Relaxed structures: Im-3m Nb(110) on P63/mmc GaSe(0001)

8 cells of Nb(110) on 5 of GaSe(0001), with [001] along [1-100]; the film is strained by +0.8% and −1.2% in the plane and +0.2% along its normal. The learned potential PET-MAD placed the film on the substrate, for up to three pairs of terminations. DFT then relaxed up to 6 Å on each side of the interface, with the rest of the substrate held and the rest of the film rigid, and the same atoms of each slab alone.

The interface (Ga30Nb40Se30), relaxed in r2SCAN+rVV10:
100
Lattice="0 6.5082 0 -9.3937 -3.2541 0 0 0 46.08" pbc="T T F"
Se -5.637 -1.081 6.745
Se -7.516 2.173 6.745
Se -3.759 2.173 6.745
Se -0.001 2.173 6.745
Se -1.88 5.427 6.745
Ga -7.517 -2.167 7.908
Ga -5.638 1.087 7.908
Ga -1.881 1.087 7.908
Ga -3.76 4.341 7.908
Ga -0.002 4.341 7.908
Ga -7.514 -2.17 10.348
Ga -9.393 1.084 10.348
Ga -5.635 1.084 10.348
Ga -1.878 1.085 10.348
Ga -3.756 4.339 10.348
Se -5.636 -1.085 11.51
Se -7.515 2.169 11.51
Se -3.758 2.169 11.51
Se 0 2.169 11.51
Se -1.879 5.423 11.51
Se -7.515 -2.169 14.769
Se -5.636 1.085 14.769
Se -1.879 1.085 14.769
Se -3.758 4.339 14.769
Se 0 4.339 14.769
Ga -5.636 -1.085 15.929
Ga -7.515 2.169 15.929
Ga -3.758 2.169 15.929
Ga 0 2.169 15.929
Ga -1.879 5.423 15.929
Ga -5.636 -1.085 18.362
Ga -7.515 2.169 18.362
Ga -3.758 2.169 18.362
Ga 0 2.169 18.362
Ga -1.879 5.423 18.362
Se -7.515 -2.169 19.522
Se -5.636 1.085 19.522
Se -1.879 1.085 19.522
Se -3.758 4.339 19.522
Se 0 4.339 19.522
Se -5.636 -1.085 22.781
Se -7.515 2.169 22.781
Se -3.758 2.169 22.781
Se 0 2.169 22.781
Se -1.879 5.423 22.781
Ga -7.522 -2.141 23.949
Ga -9.362 1.087 23.912
Ga -1.907 1.09 23.916
Ga -3.755 4.359 23.948
Ga -5.637 1.067 24.027
Ga -5.64 1.968 26.345
Ga -7.119 -2.41 26.357
Ga -9.358 0.694 26.388
Ga -1.793 0.691 26.389
Ga -4.076 4.037 26.364
Se -5.569 -0.753 27.402
Se -9.21 -1.56 27.641
Se -1.969 4.938 27.579
Se -7.889 1.73 28.186
Se -3.248 1.711 28.222
Nb -5.66 1.854 29.948
Nb -5.674 -1.504 29.968
Nb -8.017 3.519 30.036
Nb -8.049 0.079 30.143
Nb -1.013 1.796 30.074
Nb -3.34 3.519 30.056
Nb -0.919 5.036 30.072
Nb -3.304 0.064 30.164
Nb -5.683 0.193 32.324
Nb -8.006 -1.453 32.411
Nb -0.964 0.172 32.374
Nb -7.987 1.808 32.369
Nb -3.364 1.808 32.367
Nb -5.678 3.41 32.359
Nb -0.989 3.431 32.382
Nb -3.349 5.053 32.416
Nb -5.678 -1.447 34.679
Nb -8.027 0.18 34.679
Nb -3.33 0.18 34.679
Nb -5.678 1.807 34.679
Nb -0.982 1.807 34.679
Nb -8.027 3.434 34.679
Nb -3.33 3.434 34.679
Nb -0.982 5.061 34.679
Nb -8.027 -1.449 37.026
Nb -5.679 0.178 37.026
Nb -0.982 0.178 37.026
Nb -8.027 1.805 37.026
Nb -3.331 1.805 37.026
Nb -5.679 3.433 37.026
Nb -0.982 3.432 37.026
Nb -3.331 5.059 37.026
Nb -5.679 -1.453 39.256
Nb -8.027 0.174 39.256
Nb -3.33 0.174 39.256
Nb -5.679 1.801 39.256
Nb -0.982 1.801 39.256
Nb -8.027 3.428 39.256
Nb -3.33 3.428 39.256
Nb -0.982 5.055 39.256

The strained slab of Im-3m Nb(110) alone (Nb40), relaxed in r2SCAN+rVV10:
40
Lattice="0 6.5082 0 -9.3937 -3.2541 0 0 0 22.4" pbc="T T F"
Nb -5.728 -1.31 6.625
Nb -8.077 0.317 6.625
Nb -3.38 0.317 6.625
Nb -5.728 1.944 6.625
Nb -1.031 1.944 6.625
Nb -8.077 3.571 6.625
Nb -3.38 3.571 6.625
Nb -1.031 5.198 6.625
Nb -8.077 -1.306 8.854
Nb -5.728 0.321 8.854
Nb -1.031 0.321 8.854
Nb -8.077 1.948 8.854
Nb -3.38 1.948 8.854
Nb -5.728 3.575 8.854
Nb -1.031 3.575 8.854
Nb -3.38 5.202 8.854
Nb -5.727 -1.305 11.198
Nb -8.076 0.322 11.198
Nb -3.379 0.322 11.198
Nb -5.727 1.949 11.198
Nb -1.031 1.949 11.198
Nb -8.076 3.576 11.198
Nb -3.379 3.576 11.198
Nb -1.031 5.203 11.198
Nb -8.076 -1.307 13.545
Nb -5.728 0.32 13.545
Nb -1.031 0.32 13.545
Nb -8.076 1.947 13.545
Nb -3.38 1.947 13.545
Nb -5.728 3.574 13.545
Nb -1.031 3.574 13.545
Nb -3.38 5.201 13.545
Nb -5.728 -1.311 15.775
Nb -8.076 0.316 15.775
Nb -3.379 0.316 15.775
Nb -5.728 1.943 15.775
Nb -1.031 1.943 15.775
Nb -8.076 3.57 15.775
Nb -3.379 3.57 15.775
Nb -1.031 5.197 15.775
